Relaxed surfaces of Sn3Ag7 (P21/m)

Miller indices refer to the conventional cell with roughly a = 15.1 Å, b = 4.8 Å, c = 5.2 Å, beta = 90.1°. A slab's termination, or an adsorbate's site, needn't be the most stable one. Unless it was free, the lattice is the bulk crystal's, which may come from another functional.

A (010) slab (42 Ag and 18 Sn atoms), relaxed in r2SCAN+rVV10:
60
Lattice="5.234 0 0 -0.1505 14.9795 0 0 0 26.5228" pbc="T T F"
Sn 1.747 3.064 7.044
Sn 4.222 13.499 7.027
Sn 1.634 8.988 7.137
Ag 4.286 1.505 7.235
Ag 4.226 10.426 7.215
Ag 1.538 11.937 7.206
Ag 1.607 14.919 7.222
Ag 4.372 4.489 7.295
Ag 1.657 6.035 7.289
Ag 4.3 7.492 7.298
Sn 0.833 1.464 9.597
Ag 3.456 2.975 9.632
Sn 3.469 5.956 9.632
Ag 3.331 8.94 9.65
Ag 0.677 10.398 9.615
Sn 3.294 11.926 9.603
Ag 0.691 13.419 9.59
Ag 3.304 14.95 9.603
Ag 0.858 4.492 9.655
Ag 0.769 7.521 9.672
Ag 4.277 1.557 12.016
Ag 4.441 4.509 12.049
Ag 1.666 6.063 12.037
Ag 4.245 10.398 12
Ag 1.492 11.972 11.992
Ag 1.67 14.916 11.998
Sn 1.83 3.148 12.145
Ag 4.298 7.461 12.051
Sn 1.631 9.015 12.104
Sn 4.286 13.602 12.125
Sn 0.798 1.377 14.398
Sn 3.452 5.965 14.419
Sn 3.253 11.831 14.377
Ag 3.414 0.064 14.525
Ag 3.591 3.007 14.531
Ag 0.839 4.582 14.523
Ag 0.786 7.518 14.472
Ag 3.417 8.917 14.486
Ag 0.643 10.471 14.474
Ag 0.807 13.423 14.507
Ag 1.779 0.029 16.92
Ag 4.392 1.56 16.933
Sn 1.789 3.054 16.92
Ag 4.407 4.582 16.908
Ag 1.753 6.04 16.873
Ag 4.314 7.459 16.85
Sn 1.614 9.024 16.89
Ag 4.226 10.487 16.867
Ag 1.627 12.005 16.891
Sn 4.25 13.516 16.926
Ag 0.783 7.488 19.225
Ag 3.427 8.945 19.233
Ag 0.711 10.491 19.227
Ag 3.477 0.061 19.3
Ag 3.545 3.042 19.317
Ag 0.858 4.554 19.308
Ag 0.797 13.475 19.288
Sn 3.45 5.992 19.385
Sn 0.861 1.481 19.496
Sn 3.337 11.916 19.479

A (51-1) slab (70 Ag and 30 Sn atoms), relaxed in r2SCAN+rVV10:
100
Lattice="7.135 0 0 -2.3181 23.1752 0 0 0 24.1165" pbc="T T F"
Sn 1.534 0.693 7.179
Sn 0.557 16.843 7.162
Sn 0.509 3.689 7.313
Ag 5.315 5.505 7.337
Sn 0.065 7.794 7.292
Sn -0.423 19.831 7.305
Ag 4.415 21.617 7.292
Ag 3.379 3.172 7.438
Ag -1.348 14.596 7.396
Ag 2.442 19.25 7.411
Ag 1.916 10.055 7.473
Ag 3.86 12.389 7.504
Sn 0.939 12.834 7.511
Ag 5.77 1.164 7.612
Ag 4.318 8.212 7.72
Ag 2.895 15.055 7.729
Ag 4.799 17.311 7.652
Ag 1.569 22.022 7.725
Ag 2.438 5.924 7.756
Ag -0.915 10.491 7.828
Ag 3.411 1.125 9.418
Sn 5.377 3.377 9.513
Ag 2.439 17.269 9.472
Sn 4.412 19.562 9.5
Ag 0.141 5.832 9.595
Ag 1.978 8.117 9.568
Sn 3.917 10.41 9.576
Ag 5.832 12.735 9.61
Ag 0.621 15.01 9.605
Ag -0.751 21.994 9.556
Ag 0.6 1.601 9.892
Ag 2.278 3.928 9.923
Ag -0.384 17.742 9.872
Ag 1.347 20.04 9.893
Sn 3.478 22.509 9.917
Sn 4.358 6.317 9.963
Ag 0.963 10.958 10.015
Sn 4.781 15.476 9.988
Ag -0.827 8.571 10.075
Ag 2.847 13.173 10.082
Ag 5.38 1.551 11.817
Ag 0.045 3.847 11.817
Ag 4.437 17.726 11.83
Ag -0.893 19.99 11.766
Sn 1.022 22.25 11.847
Sn 1.91 6.106 11.948
Ag 3.948 8.537 11.885
Ag 5.794 10.858 11.866
Sn 0.568 13.164 11.937
Ag 2.478 15.44 11.86
Sn 2.473 2.036 12.169
Sn 1.497 18.154 12.179
Ag -1.883 22.781 12.232
Ag 4.338 4.295 12.3
Ag 6.139 6.592 12.299
Sn 1.043 9.067 12.269
Ag 4.764 13.592 12.287
Ag -0.412 15.878 12.257
Ag 3.406 20.46 12.251
Ag 2.958 11.328 12.351
Ag -0.782 18.145 14.035
Ag 2.893 22.746 14.041
Sn 4.419 15.842 14.129
Ag 1.102 20.36 14.102
Sn 0.025 1.826 14.154
Ag 2.105 4.214 14.193
Ag 3.783 6.542 14.224
Sn 5.723 8.809 14.2
Ag 0.718 11.278 14.223
Ag 2.449 13.576 14.245
Ag 2.406 0.026 14.548
Ag 4.242 2.311 14.522
Ag 1.445 16.308 14.512
Ag 3.368 18.583 14.506
Sn -1.851 20.908 14.541
Sn 6.141 4.765 14.603
Ag 2.816 9.324 14.561
Sn 4.788 11.755 14.616
Ag -0.374 14.049 14.645
Ag 0.972 7.017 14.698
Ag 2.981 20.827 16.289
Ag 1.945 2.218 16.36
Ag 0.496 9.296 16.391
Ag -0.829 16.263 16.388
Ag -2.252 23.106 16.397
Ag 5.749 6.979 16.505
Ag 4.401 14.007 16.464
Sn 1.126 18.484 16.606
Ag -1.794 18.929 16.613
Ag 0.149 21.263 16.643
Ag 1.005 4.971 16.679
Ag -0.377 12.068 16.706
Ag 3.413 16.721 16.72
Sn 4.318 0.348 16.824
Ag 6.203 2.637 16.779
Sn 3.875 4.454 16.804
Ag 4.785 9.701 16.825
Sn 2.488 11.487 16.812
Sn 2.849 7.45 16.937
Sn 1.508 14.474 16.954

A (001) slab (28 Ag and 12 Sn atoms), relaxed in r2SCAN+rVV10:
40
Lattice="4.8491 0 0 0 14.9803 0 0 0 23.3115" pbc="T T F"
Sn 3.637 3.166 7.165
Sn 3.637 9.01 7.408
Ag 3.637 14.929 7.387
Ag 3.637 11.951 7.547
Ag 3.637 6.104 7.555
Sn 1.212 1.439 8.03
Ag 1.212 13.439 7.951
Ag 1.212 4.574 8.119
Ag 1.212 7.568 8.19
Ag 1.212 10.473 8.204
Ag 3.637 4.5 9.88
Sn 3.637 13.637 9.907
Ag 3.637 1.618 9.973
Ag 3.637 7.562 10.03
Ag 3.637 10.437 9.995
Ag 1.212 3.026 10.582
Sn 1.212 6.009 10.65
Ag 1.212 0.134 10.776
Ag 1.212 9.016 10.77
Sn 1.212 11.99 10.773
Ag 3.637 0.024 12.536
Sn 3.637 3.148 12.539
Ag 3.637 6.122 12.541
Sn 3.637 9.129 12.661
Ag 3.637 12.112 12.729
Ag 1.212 4.701 13.317
Ag 1.212 7.576 13.281
Ag 1.212 13.52 13.338
Sn 1.212 1.501 13.404
Ag 1.212 10.638 13.431
Ag 3.637 4.665 15.107
Ag 3.637 7.57 15.121
Ag 3.637 10.564 15.193
Sn 3.637 13.699 15.282
Ag 3.637 1.699 15.361
Ag 1.212 3.187 15.765
Ag 1.212 9.034 15.757
Ag 1.212 0.209 15.925
Sn 1.212 6.128 15.904
Sn 1.212 11.972 16.146

A (012) slab (70 Ag and 30 Sn atoms), relaxed in r2SCAN+rVV10:
100
Lattice="11.0205 0 0 -0.0715 14.9801 0 0 0 24.1836" pbc="T T F"
Sn 5.298 13.495 7.208
Ag 5.291 1.447 7.34
Sn 8.205 1.373 7.346
Sn 10.845 3.07 7.26
Sn 10.68 8.954 7.27
Sn 2.595 11.857 7.307
Ag 10.7 11.906 7.333
Ag 10.781 5.991 7.426
Ag 10.7 14.953 7.445
Ag 5.259 4.485 7.548
Ag 5.188 7.411 7.544
Ag 5.136 10.473 7.473
Sn 2.707 5.904 7.6
Ag 2.754 14.962 7.645
Ag 8.287 4.515 7.749
Ag 8.213 10.423 7.7
Ag 2.816 2.966 7.801
Ag 8.253 7.434 7.8
Ag 2.703 8.874 7.819
Ag 8.254 13.406 7.767
Ag 1.012 1.517 9.474
Sn 6.497 8.985 9.51
Ag 6.47 11.966 9.507
Sn 1.052 13.499 9.524
Sn 6.615 2.96 9.604
Ag 6.528 5.958 9.602
Ag 1.005 7.409 9.643
Ag 0.986 10.373 9.572
Ag 6.485 14.873 9.63
Ag 1.037 4.458 9.693
Ag 9.405 0.065 9.931
Ag 3.972 13.321 9.922
Sn 3.99 1.35 9.955
Ag 9.559 2.916 9.981
Ag 3.849 10.41 9.984
Sn 9.446 11.835 9.954
Ag 3.901 4.548 10.064
Sn 9.508 5.917 10.093
Ag 3.883 7.422 10.091
Ag 9.542 8.898 10.06
Ag 7.724 7.417 11.85
Ag 7.706 10.394 11.843
Ag 2.147 11.924 11.824
Ag 7.71 1.486 11.887
Ag 7.771 4.41 11.9
Ag 2.16 5.977 11.936
Sn 2.132 8.977 11.888
Ag 2.213 14.861 11.881
Sn 2.259 3.006 11.982
Sn 7.694 13.548 11.957
Sn 10.712 1.31 12.226
Ag 5.226 8.881 12.247
Sn 5.127 11.852 12.202
Ag 10.7 4.464 12.341
Sn 5.254 5.881 12.295
Ag 10.682 7.441 12.334
Ag 10.636 10.448 12.284
Ag 10.696 13.372 12.297
Ag 5.101 14.978 12.303
Ag 5.239 2.934 12.36
Ag 8.864 5.96 14.124
Ag 3.503 7.436 14.093
Sn 8.898 8.941 14.091
Ag 3.485 10.31 14.119
Sn 8.96 3.023 14.23
Ag 3.537 4.448 14.2
Ag 8.847 11.942 14.202
Sn 3.396 13.508 14.228
Ag 3.413 1.537 14.262
Ag 9.001 14.793 14.253
Ag 6.381 7.449 14.541
Ag 6.349 10.4 14.491
Ag 6.4 4.485 14.612
Ag 0.858 8.9 14.581
Sn 0.771 11.898 14.579
Ag 0.829 14.965 14.553
Sn 6.334 1.359 14.66
Ag 0.916 2.892 14.677
Sn 0.889 5.873 14.674
Ag 6.374 13.341 14.71
Ag 10.153 1.452 16.417
Ag 4.683 5.984 16.365
Ag 10.154 7.424 16.384
Ag 10.12 10.343 16.435
Ag 4.57 11.892 16.383
Ag 10.194 4.435 16.484
Ag 4.561 14.876 16.539
Ag 2.198 7.447 16.64
Sn 4.679 8.954 16.584
Ag 2.127 10.373 16.635
Ag 2.25 4.385 16.711
Ag 7.635 14.885 16.739
Ag 7.625 8.867 16.758
Ag 2.094 13.411 16.843
Sn 10.201 13.485 16.838
Sn 4.791 3.001 16.877
Ag 7.706 2.952 16.85
Sn 7.726 5.904 16.914
Sn 7.561 11.788 16.924
Sn 2.088 1.363 16.976

A (100) slab (14 Ag and 6 Sn atoms), relaxed in r2SCAN+rVV10 with the first 8 atoms held:
20
Lattice="4.8491 0 0 0 5.234 0 0 0 27.9164" pbc="T T F"
Ag 3.637 3.415 11.777
Sn 1.212 1.657 11.872
Ag 3.637 0.695 13.341
Ag 1.212 4.278 13.278
Sn 3.637 3.308 14.722
Ag 1.212 1.527 14.827
Ag 1.212 4.16 16.212
Ag 3.637 0.623 16.281
Sn 1.212 4.027 7.265
Ag 3.637 0.354 7.375
Ag 1.212 1.455 8.599
Ag 3.637 3.039 8.701
Sn 3.637 0.53 10.178
Ag 1.212 4.037 10.196
Sn 1.212 1.58 17.735
Ag 3.637 3.321 17.741
Ag 1.212 4.292 19.246
Ag 3.637 0.625 19.299
Ag 1.212 1.723 20.538
Sn 3.637 3.269 20.653

A (41-1) slab (70 Ag and 30 Sn atoms), relaxed in r2SCAN+rVV10:
100
Lattice="7.135 0 0 0.9775 20.5898 0 0 0 27.1392" pbc="T T F"
Ag 7.226 10.135 7.522
Sn 4.318 10.487 7.54
Ag 2.029 12.293 7.604
Sn 3.91 14.506 7.609
Ag 2.347 8.352 7.675
Ag 6.234 12.716 7.975
Ag 1.003 14.942 8.129
Ag 5.774 16.848 8.129
Sn 2.894 17.442 8.089
Ag 7.712 19.192 8.25
Sn 1.551 0.812 8.361
Ag 4.891 19.556 8.741
Ag 5.784 1.28 8.847
Ag 3.383 3.178 8.827
Sn 0.492 3.761 8.788
Ag 5.248 5.443 8.908
Sn 7.146 7.638 9.051
Ag 2.45 5.917 9.343
Ag 4.387 8.211 9.526
Ag 2.034 10.252 9.64
Ag 3.982 12.414 9.814
Ag 5.76 14.684 10.001
Ag 6.175 10.461 10.085
Sn 0.938 12.864 10.25
Sn 7.736 16.935 10.248
Ag 2.932 15.087 10.4
Ag 2.561 19.314 10.541
Ag 3.415 1.017 10.686
Ag 4.674 17.366 10.698
Sn 5.361 3.239 11.006
Sn 6.792 19.826 10.973
Ag 0.614 1.457 11.175
Ag 7.294 5.61 11.259
Ag 2.316 3.743 11.388
Ag 1.933 7.966 11.359
Sn 4.315 6.126 11.623
Sn 3.915 10.217 11.834
Ag 6.285 8.307 11.982
Ag 5.8 12.56 12.1
Ag 0.942 10.651 12.251
Ag 7.753 14.848 12.341
Ag 2.903 12.936 12.521
Ag 2.423 17.1 12.55
Sn 4.759 15.236 12.75
Sn 4.342 19.362 12.867
Ag 6.704 17.525 13.047
Ag 5.382 1.183 13.174
Ag 7.187 3.453 13.312
Ag 1.451 19.848 13.291
Sn 2.439 1.653 13.513
Sn 1.945 5.668 13.626
Ag 4.332 3.869 13.827
Ag 3.91 8.063 13.849
Ag 6.137 6.139 13.965
Ag 5.792 10.387 14.092
Sn 1.019 8.549 14.272
Sn 0.602 12.675 14.389
Ag 2.937 10.811 14.589
Ag 2.458 14.975 14.618
Ag 4.743 13.063 14.799
Ag 4.419 17.26 14.888
Ag 6.696 15.352 15.039
Ag 6.211 19.604 15.157
Sn 1.446 17.694 15.305
Sn 0.069 1.195 15.516
Ag 2.068 3.578 15.751
Ag 3.428 19.945 15.78
Ag 4.224 1.711 15.88
Ag 3.77 5.865 15.964
Sn 6.157 4.083 16.133
Sn 5.704 8.085 16.166
Ag 0.687 10.546 16.441
Ag 0.968 6.305 16.453
Ag 2.8 8.597 16.598
Ag 2.428 12.824 16.74
Sn 4.76 10.976 16.891
Sn 4.423 15.047 16.889
Ag 6.736 13.227 17.139
Ag 6.321 17.45 17.054
Ag 1.379 15.497 17.326
Ag 3.327 17.659 17.499
Ag 0.974 19.7 17.613
Ag 1.933 1.405 17.796
Sn 5.35 20.273 18.088
Ag 6.27 1.878 18.231
Ag 1 4.144 18.312
Ag 5.735 6.041 18.292
Sn 3.891 3.56 18.352
Ag 0.47 8.355 18.398
Sn 2.832 6.51 18.778
Ag 4.784 8.719 18.89
Ag 6.722 11.063 19.01
Ag 4.358 12.969 19.01
Sn 2.467 10.469 19.051
Ag 6.262 15.195 19.164
Sn 1.451 13.405 19.53
Ag 3.332 15.618 19.535
Ag 3.014 19.559 19.464
Sn 1.043 17.424 19.599
Ag 5.27 17.776 19.617

A (201) slab (42 Ag and 18 Sn atoms), relaxed in r2SCAN+rVV10 with the first 24 atoms held:
60
Lattice="4.8491 0 0 0 18.3613 0 0 0 27.5651" pbc="T T F"
Sn 3.637 0.16 11.514
Ag 1.212 1.899 11.47
Ag 3.637 13.235 11.825
Sn 1.212 14.974 11.781
Ag 3.637 7.992 12.342
Sn 1.212 9.758 12.312
Sn 1.212 4.558 12.789
Ag 3.637 2.803 12.854
Ag 1.212 17.799 13.071
Ag 3.637 16.089 13.174
Ag 1.212 12.509 13.397
Ag 3.637 10.896 13.652
Ag 1.212 7.265 13.914
Ag 3.637 5.652 14.168
Ag 1.212 2.072 14.391
Ag 3.637 0.362 14.495
Ag 1.212 15.358 14.711
Sn 3.637 13.603 14.776
Ag 1.212 10.169 15.223
Sn 3.637 8.403 15.253
Ag 1.212 4.926 15.74
Sn 3.637 3.187 15.784
Ag 3.637 16.262 16.095
Sn 1.212 18.001 16.051
Sn 3.637 15.73 7.404
Ag 1.212 17.266 7.399
Sn 1.212 6.852 7.962
Ag 3.637 5.277 8.18
Sn 1.212 1.677 8.421
Ag 3.637 0.002 8.546
Ag 1.212 14.834 8.833
Ag 3.637 13.327 8.991
Ag 1.212 9.419 9.339
Ag 3.637 7.918 9.36
Ag 1.212 4.31 9.484
Ag 3.637 2.65 9.789
Sn 3.637 10.707 10.154
Ag 1.212 17.537 10.163
Ag 1.212 12.303 10.324
Ag 3.637 15.854 10.309
Ag 1.212 7.024 10.941
Sn 3.637 5.364 10.964
Ag 3.637 11.137 16.624
Sn 1.212 12.798 16.601
Ag 3.637 5.858 17.241
Ag 1.212 2.307 17.256
Ag 3.637 0.624 17.402
Sn 1.212 7.454 17.412
Ag 1.212 15.511 17.776
Ag 3.637 13.852 18.081
Ag 3.637 8.742 18.227
Ag 1.212 10.243 18.205
Ag 1.212 4.834 18.574
Ag 3.637 3.327 18.732
Ag 1.212 18.159 19.019
Sn 3.637 16.484 19.145
Ag 1.212 12.884 19.385
Sn 3.637 11.309 19.603
Ag 3.637 0.895 20.166
Sn 1.212 2.431 20.161

A (110) slab (42 Ag and 18 Sn atoms), relaxed in r2SCAN+rVV10:
60
Lattice="5.234 0 0 -0.1505 15.7449 0 0 0 27.7937" pbc="T T F"
Ag 0.765 3.459 7.52
Ag 1.483 11.296 7.497
Sn 4.181 12.635 7.568
Sn 3.406 4.634 7.657
Ag 1.569 14.001 8.138
Ag 0.83 6.125 8.236
Ag 4.134 15.314 8.601
Ag 3.468 7.298 8.662
Sn 1.694 1.052 8.802
Ag 0.763 8.845 9.055
Sn 3.392 10.105 9.192
Ag 4.272 2.372 9.458
Ag 1.786 3.843 10.115
Ag 0.606 11.64 10.084
Ag 3.209 13.054 10.398
Ag 4.377 5.148 10.452
Sn 0.606 14.465 10.871
Sn 1.665 6.686 10.957
Ag 3.439 0.235 11.276
Ag 4.294 8.043 11.362
Ag 0.822 1.645 11.685
Ag 1.602 9.529 11.801
Sn 3.487 3.026 12.321
Sn 4.232 10.98 12.365
Ag 1.63 12.327 12.723
Ag 0.8 4.511 12.757
Ag 3.452 5.853 13.202
Ag 4.109 13.848 13.161
Ag 0.644 7.361 13.718
Sn 1.672 15.399 13.706
Ag 4.439 0.916 14.076
Sn 3.261 8.623 14.088
Ag 1.631 2.424 14.592
Ag 0.824 10.174 14.633
Ag 4.284 3.767 15.036
Ag 3.303 11.695 15.07
Sn 0.701 13.043 15.429
Sn 1.597 5.252 15.473
Ag 3.331 14.493 15.992
Ag 4.261 6.633 16.109
Ag 0.79 0.235 16.432
Ag 1.644 8.042 16.518
Sn 3.419 1.592 16.837
Sn 4.327 9.558 16.922
Ag 0.707 3.13 17.342
Ag 1.724 10.969 17.396
Ag 3.298 4.434 17.679
Ag 4.328 12.382 17.709
Ag 0.811 5.905 18.336
Sn 1.541 13.917 18.601
Ag 4.17 15.177 18.739
Sn 3.39 7.225 18.992
Ag 1.615 0.98 19.131
Ag 0.799 8.708 19.192
Ag 4.253 2.153 19.558
Ag 3.364 10.021 19.656
Sn 1.678 3.643 20.137
Sn 0.752 11.388 20.225
Ag 4.319 4.819 20.274
Ag 3.45 12.727 20.296
